Relaxed point defects in BiMgO3 (R3)

Each is one defect in a periodic cell, named by the atoms that it adds and removes. Nearby atoms may have rearranged, and its site needn't be the most stable one. Unless it was free, the lattice is the bulk crystal's, which may come from another functional.

Na in place of one Mg atom (Bi12Mg11NaO36, charge -1), loosely relaxed in r2SCAN:
60
Lattice="5.542 -6.3994 -4.7386 -2.771 7.9992 -4.7386 5.542 6.3994 4.7386" pbc="T T T"
Bi 2.791 1.568 -9.445
O 4.423 -1.656 -6.478
O 4.636 1.794 -6.531
O 1.673 3.118 -6.518
O 4.761 4.677 -6.518
Bi 2.773 1.596 -5.51
Bi -0.009 6.367 -5.541
Bi 5.53 6.387 -5.535
Bi 2.782 -1.565 -4.702
Bi 0.012 3.162 -4.709
Bi 5.517 3.194 -4.722
Bi 2.77 8.025 -4.706
O 3.848 0.345 -4.178
O 1.161 1.295 -4.165
O 3.329 3.148 -4.173
O 3.996 -3.439 -4.058
O 6.78 1.349 -4.067
O 0.975 5.193 -4.055
O 6.527 5.172 -4.062
O 3.997 6.133 -4.068
O 0.541 7.878 -4.107
O 6.079 7.858 -4.065
O 6.108 -1.748 -4.03
O -1.548 6.141 -4.039
Mg 5.558 0.002 -3.158
Mg 2.759 4.805 -3.167
Mg -0.006 9.597 -3.173
Mg 5.545 9.596 -3.156
Mg 8.308 4.797 -3.146
Mg 5.542 -3.214 -2.565
Mg 8.313 1.598 -2.58
Mg -0.012 6.41 -2.567
Mg 5.546 6.4 -2.576
Na 2.775 1.594 -2.398
O 4.628 -1.429 -1.767
O 7.243 -0.083 -1.767
O 7.447 3.383 -1.758
O 4.457 4.723 -1.779
O 1.986 6.33 -1.777
O 7.536 6.281 -1.769
O 4.641 8.177 -1.767
O 1.685 9.544 -1.789
O 4.753 11.055 -1.756
O 1.535 -0.231 -1.731
O 4.965 1.44 -1.727
O 1.811 3.575 -1.726
Bi -0.012 3.216 -0.8
Bi 5.569 3.205 -0.814
Bi 2.766 8.015 -0.808
Bi 2.753 4.786 0.025
O 0.992 1.973 0.64
O 3.982 2.927 0.625
O 6.536 1.992 0.687
O 6.068 4.655 0.67
O 3.762 6.808 0.67
O 3.333 9.475 0.667
Mg 5.531 6.39 1.574
Mg 5.539 3.198 2.157
O 4.609 4.95 2.968
O 4.763 7.9 2.969

Na in place of one Mg atom (Bi12Mg11NaO36, charge +1), loosely relaxed in r2SCAN:
60
Lattice="5.542 -6.3994 -4.7386 -2.771 7.9992 -4.7386 5.542 6.3994 4.7386" pbc="T T T"
O 1.634 3.073 -6.577
O 4.619 1.763 -6.466
O 4.539 -1.597 -6.406
O 4.704 4.661 -6.4
Bi 0.035 6.374 -5.554
Bi 2.719 1.606 -5.53
Bi 5.557 6.365 -5.517
Bi 0.05 3.195 -4.704
Bi -2.737 7.917 -4.691
Bi 5.428 3.128 -4.626
O 3.189 3.244 -4.283
O 1.136 1.198 -4.208
O 6.494 -4.415 -4.074
O 6.451 -1.743 -4.059
O 6.102 7.83 -4.052
O 0.548 7.929 -4.092
O 3.992 -3.353 -4.044
O 6.893 1.382 -4.027
O 6.42 5.126 -3.962
O 0.988 5.255 -4.043
O -1.533 6.118 -4.04
O 3.919 6.306 -4.021
O 3.99 0.536 -3.854
Mg 5.809 -0.122 -3.169
Mg 2.747 4.871 -3.221
Mg 8.33 4.777 -3.136
Mg 5.523 9.58 -3.148
Mg -0.037 9.664 -3.117
O 4.621 1.431 -2.725
Mg -0.026 6.425 -2.578
Mg 5.536 -3.288 -2.493
Mg 8.398 1.614 -2.516
Mg 5.533 6.449 -2.514
Na 2.486 1.611 -2.372
O 4.684 -1.497 -1.818
O 7.568 6.278 -1.793
O 1.642 9.591 -1.756
O 1.524 -0.295 -1.744
O 7.278 -0.03 -1.72
O 1.852 3.624 -1.71
O 4.321 4.885 -1.726
O 1.96 6.319 -1.695
O 4.651 8.171 -1.666
O 4.786 11.03 -1.715
O 7.676 3.442 -1.613
Bi 5.575 3.084 -0.924
Bi -0.015 3.199 -0.783
Bi 2.748 8.077 -0.807
Bi 2.83 4.834 -0.196
Bi 5.554 -0.01 -0.011
Bi 8.277 4.8 0.021
O 6.134 4.528 0.6
O 3.773 3.186 0.676
O 3.699 6.538 0.67
O 3.434 9.412 0.714
O 6.452 1.874 0.823
Mg 5.545 6.257 1.559
Mg 5.56 3.185 2.164
O 4.825 7.89 2.929
O 4.654 4.914 3.028

Na in place of one Mg atom (Bi12Mg11NaO36, atomic moments summing to 0.9 μB), loosely relaxed in r2SCAN:
60
Lattice="5.542 -6.3994 -4.7386 -2.771 7.9992 -4.7386 5.542 6.3994 4.7386" pbc="T T T"
O 1.65 3.087 -6.582
O 4.515 -1.584 -6.422
O 4.635 1.76 -6.448
O 4.716 4.667 -6.424
Bi 2.726 1.624 -5.52
Bi 0.021 6.361 -5.544
Bi 5.558 6.366 -5.521
Bi 0.028 3.187 -4.7
Bi -2.748 7.945 -4.704
Bi 5.461 3.129 -4.628
O 3.212 3.264 -4.283
O 1.157 1.213 -4.19
O 6.503 -4.441 -4.077
O 3.959 -3.391 -4.069
O 6.091 7.832 -4.06
O 0.553 7.906 -4.085
O 6.283 -1.797 -4.016
O 6.885 1.366 -4.026
O 6.438 5.141 -3.975
O 0.974 5.231 -4.036
O -1.537 6.148 -4.032
O 3.913 6.303 -4.029
O 3.968 0.542 -3.847
Mg 5.781 -0.124 -3.172
Mg 2.743 4.874 -3.163
Mg 8.338 4.801 -3.132
Mg -0.029 9.625 -3.111
Mg 5.525 9.572 -3.141
O 4.615 1.439 -2.714
Mg -0.005 6.424 -2.566
Mg 5.538 -3.26 -2.526
Mg 8.417 1.619 -2.544
Mg 5.531 6.438 -2.514
Na 2.485 1.619 -2.346
O 4.652 -1.497 -1.805
O 7.569 6.301 -1.79
O 1.52 -0.292 -1.738
O 7.277 -0.047 -1.745
O 1.836 3.626 -1.699
O 4.356 4.876 -1.738
O 1.958 6.353 -1.738
O 4.669 8.179 -1.685
O 1.646 9.568 -1.732
O 4.77 11.029 -1.713
O 7.675 3.454 -1.632
Bi 5.549 3.096 -0.953
Bi -0.01 3.227 -0.783
Bi 2.767 8.046 -0.804
Bi 2.864 4.801 -0.072
Bi 5.555 0.003 -0.003
Bi 8.269 4.783 0.017
O 6.124 4.528 0.59
O 3.871 3.015 0.674
O 3.777 6.702 0.68
O 3.41 9.458 0.694
O 6.481 1.86 0.812
Mg 5.562 6.273 1.553
Mg 5.534 3.151 2.127
O 4.834 7.909 2.943
O 4.624 4.911 2.974
